Relaxed point defects in BaCaO2 (Pnma)

Each is one defect in a periodic cell, named by the atoms that it adds and removes. Nearby atoms may have rearranged, and its site needn't be the most stable one. Unless it was free, the lattice is the bulk crystal's, which may come from another functional.

O in place of one Ba atom (Ba15Ca16O33, charge -3, atomic moments summing to 0.9 μB), loosely relaxed in r2SCAN:
64
Lattice="6.256 -7.4262 0 6.256 7.4262 0 0 0 12.1267" pbc="T T T"
O 4.662 0.933 0.02
O 4.47 -2.91 0.144
O 10.574 0.928 0.119
O 4.47 4.768 0.144
Ca 9.944 -0.866 1.34
Ca 9.946 2.722 1.339
Ca 3.572 -1.102 1.352
O 2.881 0.929 1.438
Ca 3.574 2.959 1.35
Ba 6.786 -2.896 1.689
Ba 6.765 0.93 1.707
Ba 6.784 4.752 1.692
O 5.246 -0.967 3.001
O 5.245 2.823 3.002
O 5.168 -4.478 3.105
O 11.422 -1.092 3.105
O 8.375 -0.84 3.066
O 8.377 2.699 3.066
O 8.411 -4.281 3.179
O 2.155 -1.288 3.179
Ba 3.517 0.928 4.093
Ba 9.982 0.928 4.302
Ba 3.687 -2.806 4.455
Ba 9.943 -2.758 4.454
Ca 6.777 -4.632 4.71
Ca 6.763 -0.927 4.724
Ca 6.763 2.789 4.724
Ca 6.778 6.493 4.71
O 1.319 0.931 5.836
O 7.575 0.931 5.845
O 7.533 -2.758 5.889
O 7.535 4.618 5.89
O 4.892 -4.677 6.324
O 4.869 -0.933 6.297
O 11.148 -0.886 6.324
O 4.869 2.797 6.296
Ca 5.639 0.932 7.338
Ca 5.696 -6.494 7.405
Ca 5.687 -2.792 7.367
Ca 5.687 4.656 7.367
Ba 8.775 -0.901 7.747
Ba 8.775 2.758 7.749
Ba 2.515 -0.896 7.844
Ba 2.515 2.754 7.845
O 4.077 -2.812 9.019
O 4.077 4.671 9.02
O 7.211 -2.72 9.08
O 4.049 0.928 9.066
O 7.175 0.928 9.079
O 10.313 0.928 9.063
O 7.211 4.579 9.08
O 0.944 0.93 9.172
Ba 5.603 -0.934 10.416
Ba 5.605 2.791 10.413
Ba 5.704 -4.645 10.483
Ba 5.706 6.504 10.484
Ca 2.579 -2.929 10.772
Ca 8.834 -2.64 10.773
Ca 8.767 0.93 10.82
Ca 2.497 0.927 11.175
O 8.053 -4.409 11.755
O 1.798 -1.162 11.757
O 7.944 -0.887 11.922
O 7.945 2.746 11.922

O in place of one Ca atom (Ba16Ca15O33, charge -2), loosely relaxed in r2SCAN:
64
Lattice="6.256 -7.4262 0 6.256 7.4262 0 0 0 12.1267" pbc="T T T"
O 7.771 -4.255 0.084
O 4.453 -2.777 0.24
O 10.761 0.915 0.198
O 4.447 4.596 0.244
O 4.744 0.865 0.358
Ca 3.621 -0.897 1.247
Ca 3.65 2.686 1.221
Ca 9.941 -0.956 1.292
Ca 9.951 2.771 1.291
Ba 6.877 -6.548 1.604
Ba 6.871 0.917 1.742
Ba 6.812 4.6 1.719
Ba 6.752 -2.712 1.788
O 5.288 -4.66 2.993
O 8.418 -4.712 3.047
O 11.55 -0.905 2.98
O 5.25 2.751 3.028
O 5.249 -0.952 3.064
O 8.432 -0.963 3.08
O 2.159 -0.918 3.076
O 8.435 2.786 3.072
Ba 9.95 -2.839 4.342
Ba 9.974 0.915 4.314
Ba 3.687 -2.787 4.369
Ba 3.698 0.91 4.368
Ca 6.821 -4.671 4.74
Ca 6.809 6.471 4.739
Ca 6.81 -0.947 4.772
Ca 6.804 2.77 4.751
O 7.6 -2.811 5.836
O 1.314 0.898 5.801
O 7.642 0.913 5.814
O 7.592 4.622 5.844
O 4.872 -4.628 6.225
O 11.109 -0.999 6.208
O 4.944 -0.977 6.272
O 4.935 2.779 6.275
Ca 5.612 -6.538 7.27
Ca 5.757 0.903 7.328
Ca 5.711 -2.823 7.376
Ca 5.704 4.629 7.381
Ba 8.808 -0.98 7.784
Ba 8.799 2.788 7.803
Ba 2.56 -0.895 7.896
Ba 2.556 2.643 7.991
O 0.822 0.82 8.881
O 4.212 0.862 8.911
O 10.317 0.927 9.032
O 4.119 -2.863 9.094
O 7.223 -2.761 9.131
O 7.241 0.906 9.11
O 7.229 4.581 9.135
O 4.116 4.677 9.076
Ba 5.813 -4.741 10.36
Ba 5.592 -0.9 10.443
Ba 5.525 2.667 10.443
Ba 5.816 6.501 10.405
Ca 8.853 -2.741 10.82
Ca 8.832 0.921 10.803
Ca 2.56 -2.842 10.86
O 2.31 2.395 11.194
O 8.055 -0.891 11.938
O 8.041 2.729 11.945
O 1.623 -1.194 12.088

O in place of one Ca atom (Ba16Ca15O33, charge -4), relaxed in r2SCAN:
64
Lattice="6.256 -7.4262 0 6.256 7.4262 0 0 0 12.1267" pbc="T T T"
O 4.971 0.927 0.008
O 4.454 -2.821 0.108
O 10.681 0.93 0.12
O 4.451 4.68 0.109
Ca 3.592 -0.864 1.213
Ca 9.921 -0.93 1.248
Ca 3.59 2.724 1.215
Ca 9.922 2.792 1.25
Ba 6.845 -6.496 1.579
Ba 6.791 -2.716 1.638
Ba 6.792 4.566 1.639
Ba 6.793 0.934 1.725
O 2.93 0.929 2.045
O 5.245 -4.655 2.966
O 5.264 -0.979 3.046
O 11.501 -0.913 2.964
O 8.425 -0.836 3.024
O 8.426 2.693 3.028
O 5.261 2.838 3.049
O 8.304 -4.134 3.125
O 2.046 -1.434 3.124
Ba 3.713 -2.796 4.329
Ba 9.969 -2.768 4.333
Ba 3.655 0.927 4.289
Ba 9.971 0.926 4.278
Ca 6.79 -4.567 4.7
Ca 6.825 -0.951 4.714
Ca 6.822 2.804 4.716
Ca 6.789 6.421 4.699
O 1.254 0.927 5.682
O 7.637 0.926 5.784
O 7.595 -2.757 5.918
O 7.594 4.611 5.916
O 4.866 -4.609 6.246
O 4.948 -0.965 6.242
O 11.125 -0.96 6.248
O 4.947 2.822 6.244
Ca 5.624 -6.498 7.258
Ca 5.742 0.928 7.255
Ca 5.699 -2.793 7.361
Ca 5.7 4.649 7.363
Ba 8.8 -0.959 7.761
Ba 2.552 -0.855 7.84
Ba 2.552 2.711 7.842
Ba 8.795 2.817 7.758
O 4.181 0.927 8.82
O 0.86 0.929 8.867
O 4.076 -2.801 9.016
O 7.24 0.928 9.031
O 10.311 0.931 8.994
O 4.075 4.653 9.018
O 7.225 -2.79 9.09
O 7.226 4.649 9.092
Ba 5.783 -4.67 10.387
Ba 5.58 -0.858 10.371
Ba 5.582 2.715 10.375
Ba 5.781 6.529 10.385
Ca 2.562 -2.804 10.806
Ca 8.814 -2.76 10.806
Ca 8.81 0.93 10.767
O 8.05 -0.9 11.865
O 8.053 2.761 11.863
O 7.838 -4.378 11.99
O 1.582 -1.19 11.992

O in place of one Ca atom (Ba16Ca15O33, charge -3, atomic moments summing to 0.9 μB), relaxed in r2SCAN:
64
Lattice="6.256 -7.4262 0 6.256 7.4262 0 0 0 12.1267" pbc="T T T"
O 4.469 -2.88 0.104
O 4.831 0.928 0.079
O 10.743 0.928 0.127
O 4.466 4.734 0.104
Ca 3.58 -1.071 1.254
Ca 9.932 -0.893 1.257
Ca 9.935 2.749 1.257
Ca 3.579 2.925 1.255
Ba 6.949 -6.497 1.534
Ba 6.787 -2.745 1.679
O 3.234 0.927 1.744
Ba 6.786 4.601 1.679
Ba 6.772 0.931 1.751
O 5.255 -4.666 2.966
O 5.255 -1.023 3.045
O 8.416 -0.873 3.031
O 11.511 -0.902 2.964
O 8.417 2.734 3.032
O 5.253 2.88 3.045
O 8.347 -4.347 3.112
O 2.09 -1.221 3.111
Ba 3.652 0.927 4.226
Ba 9.97 0.928 4.283
Ba 3.691 -2.798 4.359
Ba 9.947 -2.766 4.358
Ca 6.779 -4.598 4.714
Ca 6.804 -0.944 4.723
Ca 6.802 2.802 4.724
Ca 6.779 6.456 4.714
O 1.278 0.929 5.713
O 7.627 0.929 5.785
O 7.582 -2.763 5.875
O 7.58 4.621 5.875
O 4.859 -4.605 6.235
O 11.116 -0.961 6.235
O 4.926 -0.948 6.23
O 4.927 2.808 6.232
Ca 5.618 -6.497 7.268
Ca 5.734 0.929 7.265
Ca 5.69 -2.781 7.352
Ca 5.69 4.643 7.353
Ba 8.787 -0.951 7.758
Ba 2.548 -0.851 7.845
Ba 2.548 2.708 7.847
Ba 8.785 2.809 7.755
O 4.185 0.927 8.843
O 0.856 0.928 8.874
O 4.077 -2.793 9.021
O 10.298 0.93 8.99
O 4.077 4.65 9.023
O 7.209 -2.75 9.09
O 7.225 0.927 9.056
O 7.209 4.607 9.09
Ba 5.789 -4.673 10.388
Ba 5.56 -0.869 10.368
Ba 5.56 2.725 10.368
Ba 5.788 6.53 10.388
Ca 2.544 -2.857 10.797
Ca 8.798 -2.713 10.798
Ca 8.811 0.929 10.769
O 8.019 -0.866 11.899
O 8.021 2.724 11.899
O 7.855 -4.329 12.011
O 1.599 -1.243 12.01

Ba in place of one O atom (Ba17Ca16O31, charge +2, atomic moments summing to 1 μB), relaxed in r2SCAN:
64
Lattice="6.256 -7.4262 0 6.256 7.4262 0 0 0 12.1267" pbc="T T T"
O 4.474 -2.742 0.208
O 10.672 0.929 0.228
O 4.473 4.599 0.206
O 4.604 0.93 0.344
Ca 9.908 -0.952 1.287
Ca 9.908 2.809 1.288
Ca 3.715 -0.94 1.395
Ca 3.715 2.799 1.396
Ba 6.818 -6.494 1.683
Ba 6.848 -2.786 1.734
Ba 6.855 0.932 1.722
Ba 6.849 4.644 1.735
O 5.29 -4.619 2.954
O 8.395 -0.96 3.013
O 5.3 -0.909 3.043
O 11.546 -0.949 2.951
O 5.299 2.772 3.044
O 8.396 2.821 3.014
O 8.412 -4.715 3.094
O 2.156 -0.85 3.092
Ba 9.888 0.93 4.175
Ba 3.732 -2.814 4.293
Ba 9.989 -2.747 4.292
Ba 3.746 0.929 4.33
Ca 6.789 -4.666 4.734
Ca 6.788 6.523 4.732
Ca 6.84 -0.95 4.776
Ca 6.84 2.809 4.777
O 7.619 -2.838 5.825
O 7.621 4.698 5.826
O 7.632 0.929 5.87
O 4.688 -4.556 6.103
O 10.946 -1.011 6.103
O 1.152 0.928 6.095
O 5.052 -0.985 6.322
O 5.055 2.845 6.323
Ca 11.478 0.93 6.997
Ca 5.793 -2.943 7.372
Ca 5.735 0.929 7.363
Ca 5.794 4.805 7.373
Ba 2.834 -1.223 7.535
Ba 2.836 3.082 7.531
Ba 8.737 -0.916 7.794
Ba 8.736 2.772 7.797
Ba 1.081 0.928 8.924
O 3.871 0.929 9.012
O 4.143 -2.83 9.08
O 7.263 -2.748 9.132
O 7.223 0.926 9.127
O 10.553 0.929 9.099
O 7.264 4.605 9.134
O 4.143 4.687 9.081
Ba 5.757 -0.948 10.395
Ba 5.758 2.804 10.392
Ba 5.528 -4.461 10.61
Ba 5.531 6.32 10.606
Ca 8.819 -2.866 10.805
Ca 2.566 -2.702 10.805
Ca 8.872 0.928 10.822
Ca 2.928 0.929 11.121
O 8.042 -4.729 11.903
O 8.061 -0.96 11.856
O 1.787 -0.84 11.904
O 8.062 2.818 11.855

Ba in place of one O atom (Ba17Ca16O31, charge +4), relaxed in r2SCAN:
64
Lattice="6.256 -7.4262 0 6.256 7.4262 0 0 0 12.1267" pbc="T T T"
O 4.458 -2.673 0.171
O 10.63 0.95 0.249
O 4.639 0.957 0.266
O 4.413 4.543 0.281
Ca 9.895 2.856 1.246
Ca 9.873 -0.952 1.322
Ca 3.72 -0.903 1.398
Ca 3.7 2.764 1.439
Ba 6.797 -6.492 1.721
Ba 6.85 -2.79 1.725
Ba 6.863 0.921 1.701
Ba 6.844 4.647 1.76
O 5.288 -4.584 2.951
O 8.4 -0.961 3.006
O 5.317 -0.881 3.04
O 11.546 -0.946 2.979
O 5.31 2.726 3.049
O 8.4 2.819 2.97
O 8.416 -4.753 3.134
O 2.168 -0.849 3.129
Ba 9.88 0.941 4.126
Ba 3.747 -2.832 4.225
Ba 10.005 -2.769 4.31
Ba 3.807 0.935 4.328
Ca 6.804 -4.672 4.735
Ca 6.908 -0.956 4.762
Ca 6.868 2.795 4.758
Ca 6.786 6.509 4.757
O 7.665 -2.879 5.836
O 7.609 4.665 5.841
O 7.753 0.949 5.904
O 4.655 -4.491 6.14
O 10.954 -1.054 6.178
O 1.056 0.913 6.286
O 5.08 2.808 6.334
O 5.268 -0.966 6.361
Ca 11.345 0.956 6.93
Ca 5.847 -2.95 7.343
Ba 3.02 -1.264 7.31
Ca 5.866 0.948 7.317
Ca 5.772 4.775 7.375
Ba 2.849 2.991 7.56
Ba 8.748 -0.994 7.814
Ba 8.735 2.838 7.782
Ba 1.001 0.498 8.879
O 4.132 -2.84 9.039
O 3.601 0.834 9.01
O 7.257 5.4 9.048
O 7.264 -3.002 9.12
O 10.689 0.916 9.094
O 7.225 0.987 9.134
O 4.19 4.583 9.145
Ba 5.754 -0.962 10.38
Ba 5.733 2.758 10.496
Ba 5.505 -4.461 10.619
Ca 8.793 -2.92 10.823
Ca 2.563 -2.558 10.751
Ca 8.878 0.969 10.803
Ba 5.374 6.27 10.806
Ca 2.871 0.966 11.158
O 8.066 2.931 11.715
O 8.092 -0.956 11.77
O 7.959 -4.736 11.9
O 1.707 -0.771 11.897

Ba in place of one O atom (Ba17Ca16O31, charge -2), loosely relaxed in r2SCAN:
64
Lattice="6.256 -7.4262 0 6.256 7.4262 0 0 0 12.1267" pbc="T T T"
O 4.478 -2.785 0.185
O 4.51 0.93 0.203
O 10.699 0.928 0.244
O 4.479 4.637 0.186
Ca 9.923 -0.953 1.306
Ca 3.69 -0.941 1.286
Ca 3.689 2.789 1.286
Ca 9.921 2.805 1.308
Ba 6.839 -2.749 1.655
Ba 6.839 0.926 1.743
Ba 6.838 4.6 1.656
Ba 6.854 -6.5 1.782
O 5.256 -4.537 2.915
O 11.512 -1.036 2.914
O 8.386 -4.488 2.957
O 2.132 -1.08 2.956
O 5.308 -0.957 2.984
O 8.405 -0.915 3.039
O 5.307 2.812 2.984
O 8.403 2.77 3.042
Ba 3.725 0.927 4.195
Ba 9.999 0.928 4.32
Ba 9.915 -2.829 4.395
Ba 3.659 -2.744 4.396
Ca 6.695 -4.484 4.609
Ca 6.697 6.337 4.606
Ca 6.819 -0.922 4.766
Ca 6.819 2.771 4.769
O 7.641 -2.756 5.85
O 7.638 4.609 5.847
O 7.635 0.925 5.871
O 4.714 -4.642 6.221
O 10.969 -0.927 6.221
Ba 1.511 0.925 6.154
O 5.122 -1.073 6.357
O 5.121 2.927 6.359
Ca 5.646 0.926 7.317
Ca 5.811 -2.952 7.371
Ca 5.811 4.81 7.37
Ca 11.638 0.927 7.488
Ba 8.696 -0.917 7.765
Ba 8.697 2.772 7.765
Ba 2.803 -1.1 7.863
Ba 2.803 2.955 7.862
O 4.168 -2.925 9.114
O 4.141 0.924 9.139
O 7.186 0.928 9.131
O 10.245 0.928 9.149
O 4.168 4.776 9.117
O 7.259 -2.726 9.175
O 0.892 0.927 9.198
O 7.259 4.582 9.175
Ba 5.728 -4.651 10.446
Ba 5.684 -0.931 10.409
Ba 5.684 2.785 10.405
Ba 5.727 6.508 10.443
Ca 2.607 -2.819 10.829
Ca 8.864 -2.753 10.829
Ca 2.572 0.929 10.806
Ca 8.797 0.93 10.855
O 8.068 -4.629 11.899
O 1.816 -0.945 11.893
O 8.012 -0.928 11.921
O 8.009 2.783 11.925

Ba in place of one O atom (Ba17Ca16O31, charge +3, atomic moments summing to 0.4 μB), loosely relaxed in r2SCAN:
64
Lattice="6.256 -7.4262 0 6.256 7.4262 0 0 0 12.1267" pbc="T T T"
O 4.466 -2.675 0.154
O 10.635 0.953 0.24
O 4.652 0.987 0.344
O 4.392 4.584 0.285
Ca 9.914 2.855 1.242
Ca 9.873 -0.928 1.345
Ca 3.733 -0.906 1.39
Ca 3.716 2.803 1.448
Ba 6.797 -6.495 1.681
Ba 6.85 -2.786 1.717
Ba 6.881 0.92 1.73
Ba 6.847 4.643 1.754
O 5.299 -4.596 2.943
O 8.402 -0.977 3.041
O 5.312 -0.9 3.033
O 11.549 -0.928 2.97
O 8.404 2.82 2.978
O 8.41 -4.754 3.102
O 2.166 -0.877 3.082
O 5.306 2.775 3.05
Ba 3.758 -2.849 4.22
Ba 9.896 0.941 4.195
Ba 9.999 -2.763 4.33
Ba 3.768 0.938 4.335
Ca 6.819 -4.697 4.728
Ca 6.792 6.498 4.744
Ca 6.876 -0.975 4.774
Ca 6.838 2.782 4.76
O 7.659 -2.893 5.822
O 7.595 4.638 5.829
O 7.663 0.935 5.883
O 4.649 -4.558 6.1
O 11.012 -0.981 6.168
O 1.225 0.838 6.161
O 5.206 -1.003 6.343
O 5.007 2.804 6.32
Ca 11.555 1.006 7.043
Ba 2.969 -1.297 7.291
Ca 5.774 0.934 7.341
Ca 5.853 -2.988 7.376
Ca 5.735 4.766 7.362
Ba 2.748 3.001 7.603
Ba 8.732 2.792 7.748
Ba 8.767 -0.912 7.799
O 4.11 -2.879 9.027
Ba 1.136 0.432 9.02
O 3.722 0.855 9.031
O 7.266 -2.7 9.144
O 10.587 0.789 9.128
O 7.206 1.031 9.127
O 4.152 4.584 9.14
O 7.216 5.208 9.061
Ba 5.738 -0.96 10.366
Ba 5.75 2.797 10.448
Ba 5.527 -4.521 10.535
Ca 2.562 -2.585 10.746
Ca 8.768 -2.849 10.826
Ca 8.848 0.965 10.817
Ba 5.34 6.268 10.761
Ca 2.959 1.014 11.179
O 7.97 -4.715 11.838
O 1.739 -0.724 11.822
O 8.054 2.929 11.759
O 8.059 -0.916 11.854

Ba in place of one O atom (Ba17Ca16O31, charge +1, atomic moments summing to 0.5 μB), loosely relaxed in r2SCAN:
64
Lattice="6.256 -7.4262 0 6.256 7.4262 0 0 0 12.1267" pbc="T T T"
O 4.482 -2.738 0.19
O 10.674 0.925 0.229
O 4.479 4.617 0.206
O 4.576 0.912 0.355
Ca 9.91 -0.945 1.29
Ca 9.914 2.815 1.271
Ca 3.709 -0.954 1.407
Ca 3.711 2.801 1.378
Ba 6.816 -6.496 1.681
Ba 6.843 -2.78 1.725
Ba 6.85 0.925 1.72
Ba 6.852 4.653 1.732
O 5.286 -4.61 2.947
O 8.394 -0.955 3.022
O 11.543 -0.941 2.952
O 5.294 2.77 3.03
O 8.398 2.82 3.008
O 8.411 -4.699 3.079
O 2.16 -0.859 3.109
O 5.298 -0.916 3.056
Ba 9.895 0.937 4.183
Ba 3.724 -2.809 4.309
Ba 9.986 -2.753 4.299
Ba 3.722 0.939 4.35
Ca 6.789 -4.653 4.73
Ca 6.789 6.519 4.737
Ca 6.834 -0.944 4.785
Ca 6.827 2.805 4.764
O 7.628 -2.827 5.821
O 7.61 4.679 5.825
O 7.619 0.941 5.859
O 1.183 0.931 6.003
O 4.691 -4.564 6.076
O 10.969 -0.994 6.096
O 5.05 -0.979 6.34
O 5.011 2.845 6.286
Ca 11.541 0.951 7.012
Ca 5.8 -2.952 7.385
Ca 5.725 0.947 7.369
Ca 5.779 4.783 7.364
Ba 2.806 -1.206 7.549
Ba 2.799 3.067 7.57
Ba 8.757 -0.901 7.792
Ba 8.752 2.768 7.796
Ba 1.088 0.888 8.946
O 3.945 1.002 9.044
O 4.141 -2.846 9.066
O 7.273 -2.678 9.143
O 7.23 0.926 9.124
O 10.522 0.891 9.089
O 7.246 4.525 9.113
O 4.144 4.698 9.08
Ba 5.737 -0.947 10.38
Ba 5.736 2.789 10.388
Ba 5.567 -4.49 10.577
Ba 5.582 6.324 10.587
Ca 8.83 -2.841 10.808
Ca 2.559 -2.691 10.788
Ca 8.87 0.922 10.819
Ca 2.892 0.884 11.117
O 8.075 -4.712 11.915
O 8.045 -0.95 11.886
O 8.066 2.818 11.861
O 1.777 -0.886 12.016

Ba in place of one O atom (Ba17Ca16O31, charge -1, atomic moments summing to 0.5 μB), loosely relaxed in r2SCAN:
64
Lattice="6.256 -7.4262 0 6.256 7.4262 0 0 0 12.1267" pbc="T T T"
O 4.482 -2.783 0.186
O 4.481 0.927 0.222
O 10.705 0.927 0.249
O 4.481 4.634 0.188
Ca 9.923 -0.957 1.305
Ca 3.677 -0.943 1.279
Ca 3.675 2.794 1.279
Ca 9.92 2.809 1.306
Ba 6.832 -2.75 1.658
Ba 6.849 0.927 1.724
Ba 6.832 4.603 1.659
Ba 6.825 -6.5 1.764
O 5.251 -4.523 2.921
O 11.509 -1.052 2.92
O 8.38 -4.566 2.986
O 2.126 -1.003 2.984
O 5.3 -0.928 2.989
O 8.4 -0.934 3.04
O 5.299 2.782 2.989
O 8.399 2.79 3.043
Ba 3.781 0.926 4.162
Ba 9.992 0.926 4.309
Ba 9.909 -2.832 4.396
Ba 3.652 -2.742 4.396
Ca 6.678 -4.469 4.615
Ca 6.682 6.323 4.613
Ca 6.822 -0.932 4.769
Ca 6.822 2.781 4.77
O 7.637 -2.76 5.854
O 7.618 0.925 5.86
O 7.634 4.613 5.852
O 4.74 -4.65 6.207
O 10.995 -0.918 6.207
Ba 1.55 0.925 6.188
O 5.1 -1.057 6.357
O 5.1 2.914 6.359
Ca 5.66 0.929 7.342
Ca 5.811 -2.944 7.372
Ca 5.812 4.804 7.371
Ca 11.612 0.929 7.481
Ba 8.695 -0.909 7.766
Ba 8.695 2.763 7.766
Ba 2.807 -1.138 7.89
Ba 2.806 2.993 7.887
O 4.172 -2.934 9.116
O 0.924 0.927 9.09
O 4.145 0.925 9.141
O 7.198 0.928 9.133
O 4.173 4.784 9.118
O 7.269 -2.726 9.168
O 10.254 0.927 9.154
O 7.268 4.58 9.168
Ba 5.732 -4.655 10.431
Ba 5.692 -0.933 10.415
Ba 5.69 2.787 10.413
Ba 5.731 6.509 10.429
Ca 2.607 -2.829 10.838
Ca 8.865 -2.743 10.838
Ca 2.572 0.928 10.796
Ca 8.805 0.929 10.859
O 8.064 -4.63 11.89
O 1.809 -0.944 11.886
O 8.009 -0.926 11.928
O 8.005 2.781 11.93

Ca in place of one O atom (Ba16Ca17O31, charge +2), loosely relaxed in r2SCAN:
64
Lattice="6.256 -7.4262 0 6.256 7.4262 0 0 0 12.1267" pbc="T T T"
O 4.439 -2.849 0.162
O 4.4 0.926 0.236
O 10.741 0.928 0.226
O 4.437 4.704 0.162
Ca 3.632 -0.999 1.21
Ca 3.632 2.852 1.209
Ca 9.909 -0.91 1.337
Ca 9.911 2.768 1.337
Ba 6.796 -6.497 1.697
Ba 6.796 -2.776 1.679
Ba 6.842 0.928 1.673
Ba 6.797 4.631 1.68
O 5.266 -0.995 2.948
O 5.268 2.847 2.947
O 5.262 -4.622 3.016
O 8.381 -4.587 2.977
O 2.123 -0.983 2.975
O 11.517 -0.949 3.014
O 8.397 -0.93 3.075
O 8.4 2.786 3.075
Ba 3.766 0.928 3.863
Ba 3.662 -2.778 4.324
Ba 9.921 -2.788 4.323
Ba 9.992 0.925 4.338
Ca 6.78 -4.533 4.723
Ca 6.806 -0.904 4.713
Ca 6.808 2.759 4.712
Ca 6.778 6.38 4.72
O 7.704 0.927 5.846
O 7.549 -2.708 5.905
O 7.549 4.561 5.907
O 4.871 2.618 6.249
O 4.971 -4.603 6.323
O 11.229 -0.967 6.325
O 4.869 -0.764 6.251
Ca 3.559 0.928 6.804
Ca 5.666 -6.497 7.406
Ca 5.597 -2.657 7.36
Ca 6.083 0.926 7.402
Ca 5.596 4.511 7.358
Ba 8.886 -0.878 7.774
Ba 8.884 2.733 7.778
Ba 8.462 -4.298 8.01
Ba 2.21 -1.274 8.009
O 4.112 0.925 8.944
O 1.002 0.927 9.034
O 4.023 -2.799 9.07
O 7.11 -2.604 9.15
O 10.386 0.927 9.102
O 7.11 4.459 9.149
O 4.021 4.652 9.071
O 7.304 0.928 9.189
Ba 5.614 -0.901 10.437
Ba 5.616 2.753 10.433
Ba 5.622 -4.634 10.471
Ba 5.626 6.488 10.473
Ca 2.57 0.927 10.76
Ca 2.535 -2.884 10.863
Ca 8.789 -2.688 10.865
Ca 8.836 0.928 10.869
O 8.032 -4.621 11.795
O 1.777 -0.953 11.795
O 7.981 -0.885 11.967
O 7.983 2.741 11.967

Ca in place of one O atom (Ba16Ca17O31, charge +4), loosely relaxed in r2SCAN:
64
Lattice="6.256 -7.4262 0 6.256 7.4262 0 0 0 12.1267" pbc="T T T"
O 4.476 -2.787 0.309
O 4.544 0.926 0.345
O 10.559 0.928 0.262
O 4.475 4.639 0.311
Ba 6.605 -6.499 0.97
Ca 9.889 -0.949 1.4
Ca 9.89 2.803 1.401
Ca 3.699 -0.927 1.453
Ca 3.699 2.777 1.453
Ba 6.83 -2.799 1.817
Ba 6.881 0.928 1.782
Ba 6.83 4.65 1.817
O 5.416 -4.804 3.105
O 5.309 -0.964 3.104
O 11.673 -0.765 3.101
O 5.308 2.819 3.105
O 8.416 -4.723 3.211
O 8.43 -0.976 3.151
O 2.16 -0.851 3.213
O 8.429 2.828 3.152
Ca 0.906 0.927 3.64
Ba 3.687 -2.787 4.433
Ba 9.943 -2.785 4.437
Ba 9.924 0.925 4.374
Ba 3.956 0.926 4.485
Ca 6.848 -0.897 4.852
Ca 6.846 2.746 4.853
Ca 6.7 -4.341 5.008
Ca 6.701 6.194 5.003
O 1.141 0.929 5.875
O 7.665 -2.67 6.031
O 7.601 0.924 5.977
O 7.662 4.522 6.031
O 4.875 -4.547 6.381
O 11.133 -1.023 6.378
O 4.892 -0.918 6.364
O 4.893 2.771 6.366
Ca 5.529 -6.499 7.26
Ca 5.705 -2.713 7.505
Ca 5.712 0.925 7.477
Ca 5.702 4.571 7.505
Ba 2.649 -1.028 7.795
Ba 2.647 2.884 7.795
Ba 8.781 -0.936 7.87
Ba 8.779 2.786 7.872
O 3.92 0.927 9.064
O 7.216 -2.855 9.217
O 4.092 -2.724 9.164
O 7.225 0.927 9.211
O 10.614 0.925 9.193
O 4.091 4.576 9.167
O 7.215 4.712 9.216
Ba 5.525 -4.448 10.479
Ba 5.742 -0.92 10.54
Ba 5.744 2.773 10.541
Ba 5.522 6.296 10.481
Ca 8.804 -2.828 10.909
Ca 2.55 -2.743 10.905
Ca 8.839 0.929 10.891
Ca 2.871 0.928 11.011
O 8.026 -4.724 11.865
O 1.772 -0.848 11.864
O 8.034 -0.949 11.98
O 8.033 2.807 11.981

Ca in place of one O atom (Ba16Ca17O31, charge -2), loosely relaxed in r2SCAN:
64
Lattice="6.256 -7.4262 0 6.256 7.4262 0 0 0 12.1267" pbc="T T T"
O 4.48 0.923 0.234
O 10.697 0.933 0.209
O 4.452 -2.739 0.258
O 4.443 4.604 0.27
Ca 9.92 -0.925 1.292
Ca 9.917 2.796 1.292
Ca 3.667 -0.904 1.376
Ca 3.664 2.759 1.378
Ba 6.831 -2.77 1.714
Ba 6.834 4.633 1.712
Ba 6.831 -6.495 1.757
Ba 6.799 0.928 1.758
O 5.27 -4.639 2.958
O 8.408 -0.921 3.031
O 11.523 -0.917 2.963
O 5.285 2.809 3.037
O 8.407 2.783 3.028
O 8.38 -4.61 3.102
O 2.125 -0.95 3.111
O 5.289 -0.947 3.051
Ba 3.735 -2.808 4.287
Ba 9.997 -2.751 4.282
Ba 9.93 0.94 4.298
Ba 3.618 0.937 4.4
Ca 6.74 -4.605 4.743
Ca 6.741 6.471 4.739
Ca 6.83 -0.933 4.783
Ca 6.822 2.792 4.776
O 7.656 -2.79 5.8
O 1.079 0.936 5.759
O 7.633 0.935 5.844
O 7.638 4.649 5.788
O 4.716 -4.605 6.166
O 10.969 -0.965 6.174
O 5.161 2.939 6.324
O 5.197 -1.087 6.354
Ca 5.528 0.93 7.339
Ca 11.694 0.93 7.253
Ca 5.892 -2.997 7.436
Ca 5.882 4.846 7.432
Ba 9.157 -3.95 7.507
Ba 2.914 -1.646 7.486
Ba 8.669 -0.771 7.796
Ca 2.013 0.909 7.847
Ba 8.67 2.621 7.805
O 3.926 0.944 9.094
O 10.311 0.932 9.121
O 4.192 -2.973 9.164
O 7.279 -2.482 9.196
O 7.112 0.927 9.166
O 7.276 4.332 9.19
O 4.189 4.828 9.166
Ba 5.639 -0.934 10.424
Ba 5.643 2.793 10.439
Ba 5.667 -4.643 10.467
Ba 5.679 6.498 10.47
Ca 2.56 -2.775 10.832
Ca 8.819 -2.787 10.84
Ca 8.786 0.928 10.859
Ca 2.617 0.928 10.958
O 8.015 -4.642 12.005
O 1.748 -0.927 12.015
O 8.004 -0.923 11.969
O 8.01 2.784 11.964
